Relaxed point defects in Co7NiSi16 (Fm-3m)

Each is one defect in a periodic cell, named by the atoms that it adds and removes. Nearby atoms may have rearranged, and its site needn't be the most stable one. Unless it was free, the lattice is the bulk crystal's, which may come from another functional.

One interstitial H atom (Co14HNi2Si32), relaxed in r2SCAN with the lattice free:
49
Lattice="-5.2858 -0.0006 5.3545 5.2858 0.0005 5.3545 0.0011 10.6741 0" pbc="T T T"
Si -1.317 1.337 1.339
Si -1.333 3.993 1.355
Co -0.014 8.01 2.63
Co -2.633 0.02 2.697
Co 0.006 2.673 2.672
Co -2.637 5.331 2.689
Si 1.291 6.612 3.93
Si 1.309 9.394 3.897
Si -1.33 1.366 4.005
Si 1.346 1.364 3.988
Si -1.316 4.002 4.017
Si 1.327 4.001 4.008
Si -3.945 6.691 4.014
Si -1.31 6.669 4.007
Si 3.913 6.697 4.005
Si -3.963 9.348 4.034
Si -1.324 9.335 3.991
Si 3.933 9.348 4.021
Ni 0.019 0.015 5.347
Co -2.652 2.678 5.347
Co 2.655 2.674 5.347
Co 0.013 5.332 5.347
Ni 5.262 5.358 5.347
Co -2.615 8.011 5.347
Co 2.512 8.018 5.347
H 1.063 8.054 5.347
Co 5.263 10.67 5.347
Si -3.974 1.338 6.672
Si -1.33 1.366 6.689
Si 1.346 1.364 6.706
Si -3.959 3.996 6.691
Si -1.316 4.002 6.678
Si 1.327 4.001 6.686
Si -3.945 6.691 6.681
Si -1.31 6.669 6.687
Si 3.913 6.697 6.69
Si -3.963 9.348 6.66
Si -1.324 9.335 6.703
Si 3.933 9.348 6.674
Si 1.291 6.612 6.765
Si 1.309 9.394 6.798
Co -2.633 0.02 7.998
Co 0.006 2.673 8.023
Co -2.637 5.331 8.005
Co -0.014 8.01 8.064
Si -1.333 3.993 9.34
Si -1.317 1.337 9.356
Si 1.312 1.339 9.377
Si 1.326 3.996 9.358

One interstitial B atom (BCo28Ni4Si64), relaxed in r2SCAN with the lattice free:
97
Lattice="0 0 -10.6486 10.6506 0 0 0 -10.6486 0" pbc="T T T"
Si 1.318 -9.334 -9.324
Si 3.951 -9.306 -9.327
Si 6.655 -9.311 -9.322
Si 9.303 -9.326 -9.315
Si 1.329 -6.663 -9.318
Si 3.97 -6.651 -9.33
Si 6.626 -6.654 -9.327
Si 9.275 -6.675 -9.306
Si 1.329 -3.99 -9.318
Si 3.97 -4.002 -9.33
Si 6.626 -3.999 -9.327
Si 9.275 -3.978 -9.306
Si 1.318 -1.319 -9.324
Si 3.951 -1.347 -9.327
Si 6.655 -1.342 -9.322
Si 9.303 -1.327 -9.315
Co 0 -7.976 -8.005
Co 5.277 -7.994 -7.988
Co 2.638 -5.326 -7.99
Co 7.963 -5.326 -7.977
Co 0 -2.677 -8.005
Co 5.277 -2.659 -7.988
Co 2.674 -0.002 -7.967
Co 7.97 -0.002 -7.913
Si 6.641 -9.178 -6.804
Si 6.641 -1.475 -6.804
Si 1.34 -9.295 -6.686
Si 9.363 -9.284 -6.698
Si 3.951 -6.654 -6.675
Si 6.655 -6.659 -6.671
Si 9.303 -6.666 -6.656
Si 3.951 -3.999 -6.675
Si 6.655 -3.994 -6.671
Si 9.303 -3.987 -6.656
Si 1.34 -1.357 -6.686
Si 9.363 -1.369 -6.698
Si 4 -9.34 -6.641
Si 1.318 -6.657 -6.648
Si 1.318 -3.996 -6.648
Si 4 -1.313 -6.641
Co 7.97 -8.069 -5.331
Co 2.674 -8.015 -5.331
Ni 5.316 -5.326 -5.331
Co 10.618 -5.326 -5.331
Co 2.674 -2.638 -5.331
Co 7.97 -2.584 -5.331
Ni 0.028 -0.002 -5.331
B 5.214 -0.002 -5.331
Co 7.364 -0.002 -5.331
Si 1.34 -9.295 -3.975
Si 4 -9.34 -4.02
Si 9.363 -9.284 -3.964
Si 1.318 -6.657 -4.014
Si 3.951 -6.654 -3.986
Si 6.655 -6.659 -3.991
Si 9.303 -6.666 -4.006
Si 1.318 -3.996 -4.014
Si 3.951 -3.999 -3.986
Si 6.655 -3.994 -3.991
Si 9.303 -3.987 -4.006
Si 1.34 -1.357 -3.975
Si 9.363 -1.369 -3.964
Si 4 -1.313 -4.02
Si 6.641 -9.178 -3.858
Si 6.641 -1.475 -3.858
Co 0 -7.976 -2.656
Co 5.277 -7.994 -2.673
Co 2.638 -5.326 -2.672
Co 7.963 -5.326 -2.685
Co 0 -2.677 -2.656
Co 5.277 -2.659 -2.673
Co 2.674 -0.002 -2.695
Co 7.97 -0.002 -2.749
Si 9.275 -6.675 -1.355
Si 9.275 -3.978 -1.355
Si 1.318 -9.334 -1.337
Si 3.951 -9.306 -1.334
Si 6.655 -9.311 -1.339
Si 9.303 -9.326 -1.346
Si 1.329 -6.663 -1.343
Si 3.97 -6.651 -1.331
Si 6.626 -6.654 -1.334
Si 1.329 -3.99 -1.343
Si 3.97 -4.002 -1.331
Si 6.626 -3.999 -1.334
Si 1.318 -1.319 -1.337
Si 3.951 -1.347 -1.334
Si 6.655 -1.342 -1.339
Si 9.303 -1.327 -1.346
Co 2.638 -7.992 -0.006
Co 7.963 -8.005 -0.006
Co 5.307 -5.326 -0.006
Ni 10.617 -5.326 -0.006
Co 2.638 -2.661 -0.006
Co 7.963 -2.648 -0.006
Ni 5.316 -0.002 -0.006
Co 10.618 -0.002 -0.006

One interstitial N atom (Co28NNi4Si64), relaxed in r2SCAN with the lattice free:
97
Lattice="-0.0233 0 -10.6241 10.6242 0 0.0233 0 -10.7553 0" pbc="T T T"
Co 2.651 -8.065 -10.614
Ni -0.023 -5.379 -10.615
Co 2.651 -2.693 -10.614
Si 1.311 -9.415 -9.299
Si 3.952 -9.406 -9.269
Si 6.644 -9.403 -9.271
Si 9.29 -9.421 -9.293
Si 1.333 -6.732 -9.288
Si 3.985 -6.73 -9.296
Si 6.621 -6.729 -9.294
Si 9.255 -6.743 -9.275
Si 1.333 -4.025 -9.288
Si 3.985 -4.027 -9.296
Si 6.621 -4.029 -9.294
Si 9.255 -4.015 -9.275
Si 3.952 -1.352 -9.269
Si 6.644 -1.355 -9.271
Si 1.311 -1.343 -9.299
Si 9.29 -1.337 -9.293
Co 5.302 -8.08 -7.965
Co 10.603 -8.053 -7.969
Co 2.657 -5.379 -7.989
Co 7.943 -5.379 -7.972
Co 5.302 -2.678 -7.965
Co 10.603 -2.705 -7.969
Co 7.959 -0.001 -7.956
Co 2.626 -0.001 -7.938
Si 1.335 -9.33 -6.689
Si 1.318 -6.704 -6.664
Si 3.977 -6.718 -6.668
Si 6.64 -6.743 -6.66
Si 1.318 -4.053 -6.664
Si 3.977 -4.04 -6.668
Si 6.64 -4.014 -6.66
Si 1.335 -1.428 -6.689
Si 3.974 -9.41 -6.628
Si 6.622 -9.421 -6.625
Si 9.266 -9.391 -6.65
Si 9.275 -6.716 -6.64
Si 9.275 -4.041 -6.64
Si 9.266 -1.367 -6.65
Si 3.974 -1.348 -6.629
Si 6.622 -1.336 -6.625
Ni 10.553 -0.001 -5.363
Co 7.947 -8.053 -5.312
Co 2.664 -8.014 -5.323
Ni 5.324 -5.379 -5.314
Co 10.597 -5.379 -5.317
Co 2.664 -2.744 -5.323
Co 7.947 -2.704 -5.312
Co 5.281 -0.001 -5.291
Si 4.019 -9.358 -3.984
Si 6.639 -9.415 -3.98
Si 9.249 -9.331 -3.956
Si 3.993 -6.722 -3.963
Si 6.651 -6.732 -3.958
Si 9.274 -6.705 -3.973
Si 1.318 -6.633 -3.996
Si 1.318 -4.124 -3.996
Si 9.274 -4.052 -3.973
Si 3.993 -4.036 -3.963
Si 6.651 -4.026 -3.958
Si 4.019 -1.399 -3.984
Si 9.249 -1.426 -3.956
Si 6.639 -1.343 -3.98
N 1.308 -0.001 -4.022
Si 1.397 -9.102 -3.917
Si 1.397 -1.655 -3.917
Co 8 -0.001 -2.665
Co 5.325 -8.064 -2.64
Co 10.615 -8.017 -2.627
Co 2.673 -5.379 -2.641
Co 7.951 -5.379 -2.634
Co 5.325 -2.694 -2.64
Co 10.615 -2.741 -2.627
Co 2.695 -0.001 -2.621
Si 1.331 -9.361 -1.295
Si 3.984 -9.403 -1.33
Si 6.669 -9.405 -1.339
Si 9.309 -9.41 -1.316
Si 1.351 -6.723 -1.321
Si 4.002 -6.72 -1.312
Si 6.642 -6.73 -1.306
Si 9.271 -6.719 -1.314
Si 1.351 -4.035 -1.321
Si 4.002 -4.038 -1.312
Si 6.642 -4.028 -1.306
Si 9.271 -4.039 -1.314
Si 1.331 -1.397 -1.295
Si 3.984 -1.355 -1.331
Si 6.669 -1.352 -1.339
Si 9.309 -1.348 -1.316
Co 7.973 -8.08 0.012
Co 5.326 -5.379 0.012
Co 7.973 -2.678 0.012
Co 0.023 -0.001 -0.032
Ni 5.326 -0.001 0.011

One interstitial O atom (Co28Ni4OSi64), relaxed in r2SCAN with the lattice free:
97
Lattice="0 -0.026 -10.6462 10.713 0 0 0 -10.6462 -0.0261" pbc="T T T"
Co 0.002 -10.662 -10.652
Co 2.658 -7.998 -10.653
Co 8.06 -7.998 -10.653
Ni 0.002 -5.358 -10.656
Ni 5.359 -10.574 -10.564
Co 2.667 -2.703 -10.648
Co 8.051 -2.703 -10.648
Si 1.328 -9.333 -9.323
Si 3.977 -9.313 -9.302
Si 6.741 -9.313 -9.302
Si 9.39 -9.333 -9.323
Si 1.354 -6.689 -9.305
Si 4.021 -6.678 -9.333
Si 6.697 -6.678 -9.333
Si 9.364 -6.689 -9.305
Si 1.347 -4.018 -9.302
Si 4.027 -4.027 -9.327
Si 6.691 -4.027 -9.327
Si 9.371 -4.018 -9.302
Si 1.335 -1.359 -9.306
Si 3.957 -1.362 -9.263
Si 6.76 -1.362 -9.263
Si 9.383 -1.359 -9.306
Co 2.658 -10.664 -7.987
Co 8.06 -10.664 -7.987
Co 0.002 -7.995 -7.985
Co 5.359 -8.02 -8.009
Co 2.688 -5.352 -7.996
Co 8.029 -5.352 -7.996
Co 0.002 -2.697 -7.99
Co 5.359 -2.682 -8.003
Si 1.354 -9.315 -6.678
Si 4.021 -9.344 -6.667
Si 6.697 -9.344 -6.667
Si 9.364 -9.315 -6.678
Si 1.348 -6.672 -6.661
Si 4.012 -6.699 -6.688
Si 6.706 -6.699 -6.688
Si 9.37 -6.672 -6.661
Si 1.342 -4.029 -6.664
Si 4.006 -4.004 -6.686
Si 6.712 -4.004 -6.686
Si 9.376 -4.029 -6.664
Si 1.342 -1.376 -6.668
Si 4.02 -1.352 -6.661
Si 6.698 -1.352 -6.661
Si 9.375 -1.376 -6.668
Co 2.688 -8.007 -5.341
Co 8.029 -8.007 -5.341
Co 0.002 -5.352 -5.341
Ni 5.359 -5.356 -5.345
Co 2.674 -2.694 -5.343
Co 8.044 -2.694 -5.343
Ni 0.002 -0.021 -5.322
Co 5.359 -0.027 -5.316
Si 1.347 -9.313 -4.008
Si 4.027 -9.338 -4.017
Si 6.691 -9.338 -4.017
Si 9.371 -9.313 -4.008
Si 1.342 -6.674 -4.018
Si 4.006 -6.697 -3.994
Si 6.712 -6.697 -3.994
Si 9.376 -6.674 -4.018
Si 1.333 -4.024 -4.014
Si 3.998 -4.023 -4.013
Si 6.72 -4.023 -4.013
Si 9.385 -4.024 -4.014
Si 1.351 -1.369 -3.997
Si 3.988 -1.357 -4.047
Si 6.73 -1.357 -4.047
Si 9.366 -1.369 -3.997
Co 0.002 -8 -2.686
Co 5.359 -8.013 -2.672
Co 2.674 -5.353 -2.684
Co 8.044 -5.353 -2.684
Co 0.002 -2.688 -2.677
Co 5.359 -2.748 -2.738
Co 2.667 -0.013 -2.666
Co 8.051 -0.012 -2.666
Si 3.957 -9.274 -1.352
Si 6.76 -9.274 -1.352
Si 1.342 -6.679 -1.365
Si 9.375 -6.679 -1.365
Si 1.351 -4.008 -1.359
Si 9.366 -4.008 -1.359
Si 3.71 -1.453 -1.443
Si 7.008 -1.453 -1.443
Si 1.335 -9.317 -1.349
Si 9.383 -9.317 -1.349
Si 4.02 -6.671 -1.341
Si 6.698 -6.671 -1.341
Si 3.988 -4.058 -1.347
Si 6.73 -4.058 -1.347
Si 1.256 -1.332 -1.322
O 5.359 -1.315 -1.304
Si 9.462 -1.332 -1.322
Co 5.359 -5.327 -0.016

One interstitial F atom (Co28FNi4Si64), relaxed in r2SCAN with the lattice free:
97
Lattice="0 0.0394 -10.6846 10.6709 0 0 0 -10.6846 0.0396" pbc="T T T"
Co 2.622 -2.68 -10.662
Co 8.054 -2.68 -10.662
Co 0.002 0.015 -10.677
Ni 5.338 -0.224 -10.438
Si 1.342 -9.329 -9.323
Si 9.334 -9.329 -9.323
Si 1.35 -6.675 -9.323
Si 4.018 -6.654 -9.335
Si 6.658 -6.654 -9.335
Si 9.326 -6.675 -9.323
Si 1.335 -3.996 -9.31
Si 3.998 -3.998 -9.336
Si 6.678 -3.998 -9.336
Si 9.341 -3.996 -9.31
Si 3.913 -1.405 -9.257
Si 6.762 -1.405 -9.257
Si 1.31 -1.329 -9.333
Si 9.365 -1.329 -9.333
Si 3.94 -9.35 -9.246
Si 6.736 -9.35 -9.246
Co 0.002 -7.991 -8.006
Co 5.338 -8.007 -7.999
Co 2.668 -5.331 -8.004
Co 8.007 -5.331 -8.004
Co 0.002 -2.675 -7.988
Co 5.338 -2.678 -7.984
Co 2.622 0 -7.982
Co 8.054 0 -7.982
Si 1.321 -9.318 -6.661
Si 3.995 -9.342 -6.665
Si 6.68 -9.342 -6.665
Si 9.354 -9.318 -6.661
Si 1.328 -6.656 -6.669
Si 3.984 -6.676 -6.693
Si 6.692 -6.676 -6.693
Si 9.348 -6.656 -6.669
Si 1.335 -4.004 -6.658
Si 3.974 -3.979 -6.683
Si 6.702 -3.979 -6.683
Si 9.34 -4.004 -6.658
Si 1.335 -1.352 -6.667
Si 9.341 -1.352 -6.667
Si 3.998 -1.326 -6.664
Si 6.678 -1.326 -6.664
Ni 5.338 -5.303 -5.359
Co 5.338 0.006 -5.36
Co 2.65 -7.998 -5.343
Co 8.026 -7.998 -5.343
Co 0.002 -5.334 -5.328
Co 2.668 -2.659 -5.331
Co 8.007 -2.659 -5.331
Ni 0.002 0.011 -5.331
Si 4.017 -9.318 -4.056
Si 6.659 -9.318 -4.056
Si 3.917 -6.592 -4.07
Si 6.759 -6.592 -4.07
Si 1.354 -9.325 -3.975
Si 9.322 -9.325 -3.975
Si 1.316 -6.672 -3.99
Si 9.359 -6.672 -3.99
Si 1.328 -3.994 -4.006
Si 3.984 -3.969 -3.986
Si 6.692 -3.969 -3.986
Si 9.348 -3.994 -4.006
Si 1.35 -1.339 -3.987
Si 4.018 -1.327 -4.008
Si 6.658 -1.327 -4.008
Si 9.326 -1.339 -3.987
Co 5.338 -7.804 -2.858
Co 2.65 -5.319 -2.664
Co 8.026 -5.319 -2.664
Co 0.002 -2.656 -2.671
Co 5.338 -2.663 -2.655
Co 2.692 -10.673 -2.634
Co 7.984 -10.673 -2.634
Co 0.002 -8.023 -2.639
Si 3.721 -9.041 -1.621
Si 6.955 -9.041 -1.621
Si 1.278 -9.374 -1.288
Si 9.397 -9.374 -1.288
Si 1.354 -6.687 -1.337
Si 9.322 -6.687 -1.337
Si 4.017 -6.606 -1.344
Si 6.659 -6.606 -1.344
Si 1.321 -4.001 -1.345
Si 3.995 -3.997 -1.32
Si 6.68 -3.997 -1.32
Si 9.354 -4.001 -1.345
Si 3.94 -1.416 -1.312
Si 6.736 -1.416 -1.312
Si 1.342 -1.339 -1.334
Si 9.334 -1.339 -1.334
F 5.338 -9.583 -1.079
Co 2.692 -8.028 0.011
Co 7.984 -8.028 0.011
Ni 0.002 -5.371 0.012
Co 5.338 -5.342 0.017

One interstitial C atom (CCo28Ni4Si64), relaxed in r2SCAN with the lattice free:
97
Lattice="0 0 -10.6483 10.6783 0 0 0 -10.6483 0" pbc="T T T"
Si 9.304 -9.345 -9.351
Si 9.304 -1.305 -9.351
Si 4.044 -9.299 -9.306
Si 6.682 -9.293 -9.299
Si 3.973 -6.664 -9.328
Si 1.312 -6.649 -9.318
Si 6.638 -6.65 -9.336
Si 9.276 -6.647 -9.308
Si 1.312 -4.002 -9.318
Si 3.973 -3.986 -9.328
Si 6.638 -4.001 -9.336
Si 9.276 -4.003 -9.308
Si 4.044 -1.351 -9.306
Si 6.682 -1.358 -9.299
Si 1.369 -9.123 -9.129
Si 1.369 -1.528 -9.129
Co 2.644 -0.001 -8.073
Co 5.321 -7.979 -7.986
Co 10.602 -8.003 -8.01
Co 2.622 -5.325 -8.008
Co 7.962 -5.325 -7.989
Co 5.321 -2.671 -7.986
Co 10.602 -2.647 -8.01
Co 8.001 -0.001 -8
Si 1.312 -9.311 -6.655
Si 3.973 -9.321 -6.671
Si 6.638 -9.329 -6.656
Si 9.276 -9.302 -6.654
Si 1.278 -6.652 -6.659
Si 3.941 -6.675 -6.682
Si 6.647 -6.663 -6.669
Si 9.301 -6.652 -6.659
Si 1.278 -3.998 -6.659
Si 3.941 -3.975 -6.682
Si 6.647 -3.988 -6.669
Si 9.301 -3.998 -6.659
Si 1.312 -1.339 -6.655
Si 3.973 -1.329 -6.671
Si 6.638 -1.321 -6.656
Si 9.276 -1.349 -6.654
Co 2.622 -8.001 -5.332
Co 7.962 -7.983 -5.332
Ni 5.283 -5.325 -5.332
Co 10.638 -5.325 -5.332
Co 7.962 -2.668 -5.332
Co 2.622 -2.649 -5.332
Co 5.28 -0.001 -5.332
Ni 10.645 -0.001 -5.332
Si 1.312 -9.311 -4.008
Si 3.973 -9.321 -3.992
Si 6.638 -9.329 -4.007
Si 9.276 -9.302 -4.009
Si 1.278 -6.652 -4.004
Si 3.941 -6.675 -3.981
Si 6.647 -6.663 -3.994
Si 9.301 -6.652 -4.004
Si 1.278 -3.998 -4.004
Si 3.941 -3.975 -3.981
Si 6.647 -3.988 -3.994
Si 9.301 -3.998 -4.004
Si 1.312 -1.339 -4.008
Si 3.973 -1.329 -3.992
Si 6.638 -1.321 -4.007
Si 9.276 -1.349 -4.009
Co 5.321 -7.979 -2.678
Co 10.602 -8.003 -2.653
Co 2.622 -5.325 -2.656
Co 7.962 -5.325 -2.674
Co 5.321 -2.671 -2.678
Co 10.602 -2.647 -2.653
Co 8.001 -0.001 -2.663
Co 2.644 -0.001 -2.59
Si 1.369 -9.123 -1.534
Si 1.369 -1.528 -1.534
Si 4.044 -9.299 -1.358
Si 6.682 -9.293 -1.364
Si 9.276 -6.647 -1.355
Si 9.276 -4.003 -1.355
Si 4.044 -1.351 -1.358
Si 6.682 -1.358 -1.364
Si 9.304 -9.345 -1.312
Si 3.973 -6.664 -1.335
Si 1.312 -6.649 -1.346
Si 6.638 -6.65 -1.328
Si 1.312 -4.002 -1.346
Si 3.973 -3.986 -1.335
Si 6.638 -4.001 -1.328
Si 9.304 -1.305 -1.312
Co 2.644 -8.067 -0.007
Co 8.001 -7.993 -0.007
Co 5.28 -5.325 -0.007
Ni 10.645 -5.325 -0.007
Co 8.001 -2.657 -0.007
Co 2.644 -2.584 -0.007
Co 1.613 -0.001 -0.007
Ni 5.381 -0.001 -0.007
C 10.225 -0.001 -0.007
